Relaxed surfaces of CdV2O6 (C2/m)

Miller indices refer to the conventional cell with roughly a = 9.4 Å, b = 3.6 Å, c = 7.0 Å, beta = 112.0°. A slab's termination, or an adsorbate's site, needn't be the most stable one. Unless it was free, the lattice is the bulk crystal's, which may come from another functional.

A (10-1) slab (3 Cd, 18 O and 6 V atoms), relaxed in r2SCAN:
27
Lattice="3.5377 0 0 0 9.3242 0 0 0 23.2452" pbc="T T F"
O 1.769 0.086 7.404
O 0 7.376 7.375
V 0 0.173 7.936
O 0 4.743 8.017
O 0 1.924 8.077
Cd 1.769 3.265 8.374
V 0 6.322 8.628
O 1.769 6.482 9.202
O 0 8.97 9.48
O 1.769 3.925 10.54
O 0 6.134 10.727
V 1.769 6.274 11.279
O 1.769 1.461 11.441
Cd 0 0 11.623
O 1.769 7.863 11.804
V 1.769 3.05 11.966
O 0 3.191 12.518
O 1.769 5.399 12.706
O 0 0.354 13.765
O 1.769 2.842 14.043
V 0 3.002 14.617
Cd 1.769 6.059 14.871
O 0 4.581 15.228
O 0 7.4 15.168
V 0 9.151 15.309
O 1.769 9.239 15.842
O 0 1.948 15.87

A (10-1) slab with H2O added as an adsorbate (6 Cd, 2 H, 37 O and 12 V atoms), relaxed in r2SCAN with the first 34 atoms held:
57
Lattice="7.0755 0 0 0 9.3242 0 0 0 23.2452" pbc="T T F"
O 0 7.376 6.125
O 3.538 7.376 6.125
O 1.769 0.086 6.154
O 5.307 0.086 6.154
V 0 0.173 6.686
V 3.538 0.173 6.686
O 0 1.924 6.827
O 3.538 1.924 6.827
O 0 4.743 6.767
O 3.538 4.743 6.767
Cd 1.769 3.265 7.124
Cd 5.307 3.265 7.124
V 0 6.322 7.378
V 3.538 6.322 7.378
O 1.769 6.482 7.952
O 5.307 6.482 7.952
O 0 8.97 8.23
O 3.538 8.97 8.23
O 1.769 3.925 9.29
O 5.307 3.925 9.29
O 0 6.134 9.477
O 3.538 6.134 9.477
V 1.769 6.274 10.029
V 5.307 6.274 10.029
O 1.769 1.461 10.191
O 5.307 1.461 10.191
Cd 0 0 10.373
Cd 3.538 0 10.373
O 1.769 7.863 10.554
O 5.307 7.863 10.554
V 1.769 3.05 10.716
V 5.307 3.05 10.716
O 0 3.191 11.268
O 3.538 3.191 11.268
O 5.307 5.381 11.445
O 1.771 5.42 11.471
O 3.439 0.409 12.504
O 7.003 0.409 12.504
O 5.308 2.768 12.781
O 1.772 2.867 12.802
V 3.556 2.972 13.358
V 7.067 2.971 13.358
Cd 5.324 6.09 13.569
Cd 1.789 6.088 13.671
O 0.006 7.429 13.866
O 3.588 7.432 13.87
O 3.631 4.54 13.97
O 6.99 4.54 13.975
V 3.443 9.172 14.042
V 6.981 9.17 14.041
O 0.036 1.934 14.634
O 3.546 1.931 14.635
O 1.789 9.224 14.6
O 5.327 9.257 14.594
H 0.999 4.769 15.875
H 2.53 4.778 15.925
O 1.761 5.363 15.924

A (10-1) slab with H2O added as an adsorbate (6 Cd, 2 H, 37 O and 12 V atoms), relaxed in r2SCAN with the first 34 atoms held:
57
Lattice="7.0755 0 0 0 9.3242 0 0 0 23.2452" pbc="T T F"
O 0 7.376 6.125
O 3.538 7.376 6.125
O 1.769 0.086 6.154
O 5.307 0.086 6.154
V 0 0.173 6.686
V 3.538 0.173 6.686
O 0 1.924 6.827
O 3.538 1.924 6.827
O 0 4.743 6.767
O 3.538 4.743 6.767
Cd 1.769 3.265 7.124
Cd 5.307 3.265 7.124
V 0 6.322 7.378
V 3.538 6.322 7.378
O 1.769 6.482 7.952
O 5.307 6.482 7.952
O 0 8.97 8.23
O 3.538 8.97 8.23
O 1.769 3.925 9.29
O 5.307 3.925 9.29
O 0 6.134 9.477
O 3.538 6.134 9.477
V 1.769 6.274 10.029
V 5.307 6.274 10.029
O 1.769 1.461 10.191
O 5.307 1.461 10.191
Cd 0 0 10.373
Cd 3.538 0 10.373
O 1.769 7.863 10.554
O 5.307 7.863 10.554
V 1.769 3.05 10.716
V 5.307 3.05 10.716
O 0 3.191 11.268
O 3.538 3.191 11.268
O 1.763 5.389 11.449
O 5.313 5.388 11.448
O 3.467 0.458 12.466
O 7.046 0.307 12.587
O 1.765 2.841 12.801
O 5.312 2.839 12.796
V 0.003 3 13.365
V 3.54 2.984 13.371
Cd 1.777 6.042 13.595
Cd 5.31 6.029 13.597
O 3.554 7.38 13.732
O 0.002 4.584 13.968
O 3.539 4.567 13.982
O 0.006 7.369 13.985
V 3.476 9.12 13.967
V 6.973 9.096 14.142
O 0.002 1.97 14.64
O 3.558 1.955 14.639
O 1.862 9.21 14.589
O 5.251 9.209 14.564
H 0.94 0.282 16.435
O 0.055 9.218 16.392
H 6.515 0.61 16.588

A (10-1) slab with NH3 added as an adsorbate (6 Cd, 3 H, 1 N, 36 O and 12 V atoms), relaxed in r2SCAN with the first 34 atoms held:
58
Lattice="7.0755 0 0 0 9.3242 0 0 0 23.2452" pbc="T T F"
O 0 7.376 6.125
O 3.538 7.376 6.125
O 1.769 0.086 6.154
O 5.307 0.086 6.154
V 0 0.173 6.686
V 3.538 0.173 6.686
O 0 1.924 6.827
O 3.538 1.924 6.827
O 0 4.743 6.767
O 3.538 4.743 6.767
Cd 1.769 3.265 7.124
Cd 5.307 3.265 7.124
V 0 6.322 7.378
V 3.538 6.322 7.378
O 1.769 6.482 7.952
O 5.307 6.482 7.952
O 0 8.97 8.23
O 3.538 8.97 8.23
O 1.769 3.925 9.29
O 5.307 3.925 9.29
O 0 6.134 9.477
O 3.538 6.134 9.477
V 1.769 6.274 10.029
V 5.307 6.274 10.029
O 1.769 1.461 10.191
O 5.307 1.461 10.191
Cd 0 0 10.373
Cd 3.538 0 10.373
O 1.769 7.863 10.554
O 5.307 7.863 10.554
V 1.769 3.05 10.716
V 5.307 3.05 10.716
O 0 3.191 11.268
O 3.538 3.191 11.268
O 5.307 5.375 11.44
O 1.771 5.423 11.474
O 3.417 0.404 12.503
O 7.007 0.419 12.503
O 5.308 2.76 12.783
O 1.771 2.865 12.8
V 3.555 2.966 13.363
V 7.068 2.965 13.364
Cd 5.323 6.075 13.555
Cd 1.786 6.058 13.665
O 3.611 7.438 13.873
O 7.057 7.437 13.856
O 3.635 4.529 13.975
O 6.988 4.531 13.973
V 3.441 9.17 14.042
V 6.974 9.173 14.038
O 0.04 1.925 14.642
O 3.542 1.918 14.638
O 1.786 9.194 14.631
O 5.324 9.268 14.604
N 1.772 5.853 15.978
H 0.957 5.319 16.254
H 2.597 5.345 16.273
H 1.753 6.754 16.438

A (10-1) slab (6 Cd, 36 O and 12 V atoms), relaxed in r2SCAN with the first 34 atoms held:
54
Lattice="7.0755 0 0 0 9.3242 0 0 0 23.2452" pbc="T T F"
O 0 7.376 6.125
O 3.538 7.376 6.125
O 1.769 0.086 6.154
O 5.307 0.086 6.154
V 0 0.173 6.686
V 3.538 0.173 6.686
O 0 1.924 6.827
O 3.538 1.924 6.827
O 0 4.743 6.767
O 3.538 4.743 6.767
Cd 1.769 3.265 7.124
Cd 5.307 3.265 7.124
V 0 6.322 7.378
V 3.538 6.322 7.378
O 1.769 6.482 7.952
O 5.307 6.482 7.952
O 0 8.97 8.23
O 3.538 8.97 8.23
O 1.769 3.925 9.29
O 5.307 3.925 9.29
O 0 6.134 9.477
O 3.538 6.134 9.477
V 1.769 6.274 10.029
V 5.307 6.274 10.029
O 1.769 1.461 10.191
O 5.307 1.461 10.191
Cd 0 0 10.373
Cd 3.538 0 10.373
O 1.769 7.863 10.554
O 5.307 7.863 10.554
V 1.769 3.05 10.716
V 5.307 3.05 10.716
O 0 3.191 11.268
O 3.538 3.191 11.268
O 1.77 5.399 11.456
O 5.308 5.399 11.456
O 3.443 0.348 12.509
O 6.986 0.349 12.509
O 1.771 2.833 12.79
O 5.309 2.83 12.791
V 0.005 2.988 13.363
V 3.543 2.989 13.363
Cd 1.783 6.061 13.621
Cd 5.321 6.061 13.622
O 0.024 7.397 13.926
O 3.562 7.396 13.928
O 0.004 4.562 13.978
O 3.542 4.562 13.979
V 3.437 9.151 14.057
V 6.976 9.151 14.057
O 0.02 1.922 14.613
O 3.557 1.922 14.613
O 1.785 9.226 14.608
O 5.323 9.228 14.605

A (10-1) slab with H2O added as an adsorbate (6 Cd, 2 H, 37 O and 12 V atoms), relaxed in HSE06+D4 with the first 34 atoms held:
57
Lattice="7.0755 0 0 0 9.3242 0 0 0 23.2452" pbc="T T F"
O 0 7.376 6.125
O 3.538 7.376 6.125
O 1.769 0.086 6.154
O 5.307 0.086 6.154
V 0 0.173 6.686
V 3.538 0.173 6.686
O 0 1.924 6.827
O 3.538 1.924 6.827
O 0 4.743 6.767
O 3.538 4.743 6.767
Cd 1.769 3.265 7.124
Cd 5.307 3.265 7.124
V 0 6.322 7.378
V 3.538 6.322 7.378
O 1.769 6.482 7.952
O 5.307 6.482 7.952
O 0 8.97 8.23
O 3.538 8.97 8.23
O 1.769 3.925 9.29
O 5.307 3.925 9.29
O 0 6.134 9.477
O 3.538 6.134 9.477
V 1.769 6.274 10.029
V 5.307 6.274 10.029
O 1.769 1.461 10.191
O 5.307 1.461 10.191
Cd 0 0 10.373
Cd 3.538 0 10.373
O 1.769 7.863 10.554
O 5.307 7.863 10.554
V 1.769 3.05 10.716
V 5.307 3.05 10.716
O 0 3.191 11.268
O 3.538 3.191 11.268
O 5.308 5.407 11.433
O 1.77 5.449 11.457
O 3.413 0.381 12.493
O 6.971 0.384 12.494
O 5.31 2.835 12.745
O 1.772 2.932 12.762
V 3.556 3.038 13.319
V 7.068 3.038 13.32
Cd 5.319 6.143 13.539
Cd 1.784 6.154 13.647
O 3.632 4.575 13.948
O 3.588 7.469 13.878
O 7.074 7.467 13.873
O 6.993 4.575 13.953
V 3.418 9.194 14.021
V 6.953 9.193 14.021
O 0.04 1.988 14.558
O 3.545 1.985 14.558
O 1.795 9.262 14.571
O 5.332 9.299 14.57
H 0.97 4.822 15.861
H 2.502 4.814 15.901
O 1.739 5.404 15.887

A (10-1) slab with H2O added as an adsorbate (6 Cd, 2 H, 37 O and 12 V atoms), relaxed in HSE06+D4 with the first 34 atoms held:
57
Lattice="7.0755 0 0 0 9.3242 0 0 0 23.2452" pbc="T T F"
O 0 7.376 6.125
O 3.538 7.376 6.125
O 1.769 0.086 6.154
O 5.307 0.086 6.154
V 0 0.173 6.686
V 3.538 0.173 6.686
O 0 1.924 6.827
O 3.538 1.924 6.827
O 0 4.743 6.767
O 3.538 4.743 6.767
Cd 1.769 3.265 7.124
Cd 5.307 3.265 7.124
V 0 6.322 7.378
V 3.538 6.322 7.378
O 1.769 6.482 7.952
O 5.307 6.482 7.952
O 0 8.97 8.23
O 3.538 8.97 8.23
O 1.769 3.925 9.29
O 5.307 3.925 9.29
O 0 6.134 9.477
O 3.538 6.134 9.477
V 1.769 6.274 10.029
V 5.307 6.274 10.029
O 1.769 1.461 10.191
O 5.307 1.461 10.191
Cd 0 0 10.373
Cd 3.538 0 10.373
O 1.769 7.863 10.554
O 5.307 7.863 10.554
V 1.769 3.05 10.716
V 5.307 3.05 10.716
O 0 3.191 11.268
O 3.538 3.191 11.268
O 1.762 5.417 11.437
O 5.314 5.415 11.435
O 3.445 0.421 12.458
O 7.039 0.278 12.586
O 1.764 2.908 12.763
O 5.311 2.908 12.758
V 0.002 3.073 13.323
V 3.538 3.059 13.333
Cd 1.771 6.09 13.573
Cd 5.305 6.072 13.577
O 3.55 7.403 13.74
O 0.002 4.631 13.941
O 3.536 4.612 13.96
O 7.073 7.405 14
V 3.464 9.127 13.95
V 6.946 9.11 14.126
O 5.25 9.245 14.533
O 3.558 2.026 14.565
O 7.075 2.037 14.562
O 1.883 9.245 14.575
H 0.994 0.304 16.362
O 0.08 9.315 16.354
H 6.605 0.756 16.547

A (10-1) slab (6 Cd, 36 O and 12 V atoms), relaxed in HSE06+D4 with the first 34 atoms held:
54
Lattice="7.0755 0 0 0 9.3242 0 0 0 23.2452" pbc="T T F"
O 0 7.376 6.125
O 3.538 7.376 6.125
O 1.769 0.086 6.154
O 5.307 0.086 6.154
V 0 0.173 6.686
V 3.538 0.173 6.686
O 0 1.924 6.827
O 3.538 1.924 6.827
O 0 4.743 6.767
O 3.538 4.743 6.767
Cd 1.769 3.265 7.124
Cd 5.307 3.265 7.124
V 0 6.322 7.378
V 3.538 6.322 7.378
O 1.769 6.482 7.952
O 5.307 6.482 7.952
O 0 8.97 8.23
O 3.538 8.97 8.23
O 1.769 3.925 9.29
O 5.307 3.925 9.29
O 0 6.134 9.477
O 3.538 6.134 9.477
V 1.769 6.274 10.029
V 5.307 6.274 10.029
O 1.769 1.461 10.191
O 5.307 1.461 10.191
Cd 0 0 10.373
Cd 3.538 0 10.373
O 1.769 7.863 10.554
O 5.307 7.863 10.554
V 1.769 3.05 10.716
V 5.307 3.05 10.716
O 0 3.191 11.268
O 3.538 3.191 11.268
O 1.769 5.428 11.443
O 5.307 5.428 11.443
O 3.41 0.324 12.498
O 6.948 0.324 12.498
O 1.77 2.893 12.755
O 5.308 2.893 12.755
V 0.004 3.051 13.322
V 3.541 3.051 13.322
Cd 1.774 6.115 13.601
Cd 5.312 6.115 13.601
O 0.007 4.598 13.947
O 3.545 4.598 13.948
O 0.009 7.435 13.932
O 3.547 7.435 13.932
V 3.404 9.173 14.035
V 6.942 9.173 14.035
O 0.017 1.974 14.534
O 3.554 1.973 14.534
O 1.781 9.266 14.576
O 5.319 9.266 14.576

A (10-1) slab with NH3 added as an adsorbate (6 Cd, 3 H, 1 N, 36 O and 12 V atoms), relaxed in HSE06+D4 with the first 34 atoms held:
58
Lattice="7.0755 0 0 0 9.3242 0 0 0 23.2452" pbc="T T F"
O 0 7.376 6.125
O 3.538 7.376 6.125
O 1.769 0.086 6.154
O 5.307 0.086 6.154
V 0 0.173 6.686
V 3.538 0.173 6.686
O 0 1.924 6.827
O 3.538 1.924 6.827
O 0 4.743 6.767
O 3.538 4.743 6.767
Cd 1.769 3.265 7.124
Cd 5.307 3.265 7.124
V 0 6.322 7.378
V 3.538 6.322 7.378
O 1.769 6.482 7.952
O 5.307 6.482 7.952
O 0 8.97 8.23
O 3.538 8.97 8.23
O 1.769 3.925 9.29
O 5.307 3.925 9.29
O 0 6.134 9.477
O 3.538 6.134 9.477
V 1.769 6.274 10.029
V 5.307 6.274 10.029
O 1.769 1.461 10.191
O 5.307 1.461 10.191
Cd 0 0 10.373
Cd 3.538 0 10.373
O 1.769 7.863 10.554
O 5.307 7.863 10.554
V 1.769 3.05 10.716
V 5.307 3.05 10.716
O 0 3.191 11.268
O 3.538 3.191 11.268
O 5.307 5.404 11.429
O 1.771 5.454 11.462
O 3.398 0.381 12.494
O 6.983 0.393 12.494
O 5.309 2.82 12.743
O 1.772 2.934 12.761
V 3.558 3.034 13.322
V 7.068 3.036 13.323
Cd 5.32 6.133 13.531
Cd 1.784 6.125 13.64
O 3.647 4.568 13.945
O 6.977 4.572 13.944
O 3.61 7.481 13.884
O 7.053 7.478 13.873
V 3.421 9.196 14.022
V 6.954 9.198 14.02
O 0.043 1.991 14.568
O 3.543 1.981 14.563
O 1.795 9.244 14.599
O 5.331 9.316 14.575
N 1.774 5.781 15.929
H 0.955 5.23 16.156
H 2.595 5.236 16.158
H 1.77 6.632 16.476
